Relaxed point defects in Ca3Al2P4 (C2/c)

Each is one defect in a periodic cell, named by the atoms that it adds and removes. Nearby atoms may have rearranged, and its site needn't be the most stable one. Unless it was free, the lattice is the bulk crystal's, which may come from another functional.

One interstitial H atom (Al12Ca18HP24, charge +1), loosely relaxed in r2SCAN+rVV10:
55
Lattice="0 9.8023 0 -6.3834 4.9012 6.403 12.5114 0 6.4812" pbc="T T T"
Ca -0.034 0.963 1.627
Al -2.623 8.584 2.635
Al 3.699 3.724 2.659
P 1.941 9.002 2.91
Ca 1.457 6.192 3.019
P 1.39 3.244 3.092
P 4.863 1.717 3.374
Ca -1.57 3.637 3.395
P -1.484 6.582 3.372
Ca 4.779 8.546 3.432
P 4.28 5.767 3.637
P -2.032 10.646 3.629
Al 2.588 1.301 3.72
Ca 6.245 3.954 4.848
Ca -0.164 8.783 4.82
Al 9.962 1.205 5.894
Al 3.652 6.089 5.859
Al -2.674 11.03 5.854
P -4.404 5.745 6.037
P 1.93 10.521 5.957
P 8.204 5.735 6.055
Ca 1.367 3.7 6.21
Ca -4.893 8.54 6.229
P 7.658 1.684 6.301
P 1.34 6.583 6.288
Ca 7.744 8.517 6.314
P -4.962 11.515 6.322
P 11.086 3.203 6.631
Ca -1.608 6.164 6.618
P 4.806 8.081 6.59
Ca 4.816 11.039 6.621
P -1.519 13.01 6.594
Ca 11.005 6.163 6.662
P 4.196 4.011 6.822
P -2.093 8.964 6.83
P 10.532 8.955 6.89
Al 8.786 3.682 7.049
Al -3.823 13.504 7.043
Al 2.529 8.478 7.065
H 2.208 11.417 7.07
Ca -0.15 10.747 8.043
Ca 6.19 5.835 8.059
Al 3.618 3.676 9.074
P 1.846 8.967 9.228
P 8.139 4.052 9.277
P 1.309 12.991 9.442
Ca 1.396 6.155 9.484
P 7.591 8.106 9.529
Ca 7.674 11.065 9.483
P 4.749 11.477 9.799
Ca 4.674 8.526 9.883
P 4.199 5.733 10.063
Al 2.449 11.017 10.229
Al 8.72 6.109 10.272
Ca 6.153 13.739 11.293

One interstitial H atom (Al12Ca18HP24, atomic moments summing to 0.3 μB), loosely relaxed in r2SCAN+rVV10:
55
Lattice="0 9.8023 0 -6.3834 4.9012 6.403 12.5114 0 6.4812" pbc="T T T"
Ca -0.024 0.957 1.626
Al -2.624 8.588 2.632
Al 3.698 3.712 2.659
P 1.956 8.981 2.862
Ca 1.47 6.187 3.009
P 1.389 3.233 3.078
P 4.843 1.711 3.376
Ca -1.547 3.642 3.415
P -1.48 6.592 3.359
Ca 4.769 8.545 3.42
P 4.285 5.759 3.634
P -2.035 10.651 3.617
Al 2.554 1.269 3.748
Ca 6.244 3.954 4.845
Ca -0.118 8.806 4.812
Al -2.656 11.02 5.849
Al 9.944 1.212 5.891
Al 3.649 6.098 5.858
P 1.854 10.552 5.931
P -4.396 5.742 6.025
P 8.204 5.743 6.05
Ca -4.881 8.538 6.242
P 7.642 1.699 6.313
Ca 1.426 3.615 6.286
P 1.339 6.565 6.286
Ca 7.713 8.535 6.295
P -4.954 11.492 6.285
P 11.082 3.203 6.629
Ca -1.59 6.161 6.617
Ca 11.009 6.164 6.644
P 4.779 8.097 6.596
Ca 4.71 11.057 6.607
P -1.507 13.008 6.575
P 4.225 4.041 6.84
P -2.067 8.965 6.834
P 10.52 8.959 6.886
Al 8.784 3.689 7.049
Al 2.482 8.507 7.025
Al -3.812 13.484 7.017
H 2.317 11.386 7.173
Ca -0.1 10.769 8.045
Ca 6.19 5.845 8.057
Al 3.603 3.667 9.073
P 1.852 8.963 9.224
P 8.143 4.048 9.28
Ca 1.378 6.153 9.494
P 7.59 8.102 9.529
Ca 7.657 11.061 9.49
P 1.297 13.026 9.519
P 4.749 11.488 9.837
Ca 4.665 8.528 9.859
P 4.196 5.734 10.064
Al 2.444 11.021 10.212
Al 8.729 6.108 10.264
Ca 6.149 13.744 11.291

One interstitial H atom (Al24Ca36HP48, charge -1), relaxed in r2SCAN+rVV10:
109
Lattice="-12.5966 0 -0.0521 -0.1703 0 12.8582 -6.2983 14.7035 -0.0261" pbc="T T T"
P -1.442 3.254 0.149
Ca -14.138 6.213 0.129
P -7.782 8.059 0.056
Ca -4.924 8.683 0.082
P -14.007 13.063 0.088
Ca -7.813 1.293 0.153
Ca -7.721 11.051 0.3
P -8.289 4.068 0.374
P -14.602 9.003 0.353
P -8.268 13.883 0.402
Al -3.751 3.736 0.548
Al -10.052 8.598 0.516
Al -16.321 13.543 0.473
Ca -12.621 0.997 1.557
Ca -6.321 5.847 1.584
H -6.319 9.874 1.59
Ca -12.619 10.803 1.557
Al -8.893 3.735 2.62
Al -15.188 8.597 2.598
Al -8.919 13.542 2.641
P -16.977 13.884 2.712
P -4.358 4.068 2.794
P -10.643 9.004 2.76
Ca -4.919 11.051 2.872
Ca -4.83 1.291 3.011
P -11.203 3.255 3.018
Ca -11.098 6.213 2.986
P -11.233 13.063 3.027
P -4.862 8.059 3.111
Ca -7.72 8.684 3.088
P -7.774 1.719 3.337
Ca -14.14 3.672 3.333
P -14.037 6.599 3.308
Ca -14.174 13.462 3.339
P -7.822 11.606 3.47
P -2.014 0.898 3.627
P -8.29 5.812 3.584
P -14.635 10.674 3.551
Al -10.085 1.241 3.731
Al -3.741 6.103 3.804
Al -10.097 11.065 3.773
Ca -6.354 3.972 4.801
Ca -12.656 8.869 4.764
Ca -6.357 13.769 4.804
Al -8.93 6.176 5.806
Al -15.255 11.051 5.782
Al -2.648 1.258 5.855
P -10.709 0.88 5.966
P -4.396 5.757 6.027
P -10.733 10.676 5.993
Ca -11.165 3.676 6.185
P -11.246 6.623 6.232
Ca -4.879 8.566 6.215
P -17.551 11.521 6.225
Ca -11.167 13.472 6.207
P -4.957 1.717 6.273
P -14.115 13.055 6.516
Ca -7.901 1.302 6.572
P -1.516 3.255 6.591
Ca -14.191 6.202 6.567
P -7.812 8.16 6.566
Ca -7.906 11.106 6.56
P -8.359 4.097 6.781
P -14.657 8.994 6.769
P -8.358 13.91 6.817
Al -16.424 13.523 6.932
Al -3.824 3.712 7.018
Al -10.116 8.623 6.971
Ca -12.706 1.012 7.986
Ca -6.406 5.911 8.012
Ca -12.705 10.801 7.986
Al -8.99 3.711 9.008
Al -15.294 8.621 9.001
Al -8.987 13.521 9.04
P -4.46 4.097 9.244
P -10.758 8.994 9.203
P -17.059 13.91 9.154
P -11.3 3.255 9.435
Ca -11.216 6.202 9.406
Ca -4.91 1.3 9.454
P -5.002 8.159 9.456
Ca -4.905 11.104 9.466
P -11.295 13.053 9.456
P -14.165 6.623 9.741
P -7.859 11.521 9.745
P -7.859 1.717 9.754
Ca -14.25 3.676 9.786
Ca -7.937 8.568 9.81
Ca -14.247 13.473 9.764
P -8.412 5.756 9.999
P -14.673 10.674 9.981
P -2.101 0.879 10.059
Al -10.169 1.259 10.169
Al -3.885 6.178 10.22
Al -10.155 11.052 10.191
Ca -6.462 3.972 11.225
Ca -12.755 8.869 11.208
Ca -6.459 13.767 11.22
Al -9.071 6.103 12.221
Al -15.314 11.063 12.2
Al -2.731 1.239 12.293
P -10.798 0.898 12.398
P -4.518 5.812 12.444
P -10.77 10.674 12.423
P -17.589 11.606 12.5
Ca -11.273 3.671 12.639
Ca -11.24 13.46 12.633
P -5.041 1.718 12.688
P -11.373 6.599 12.663
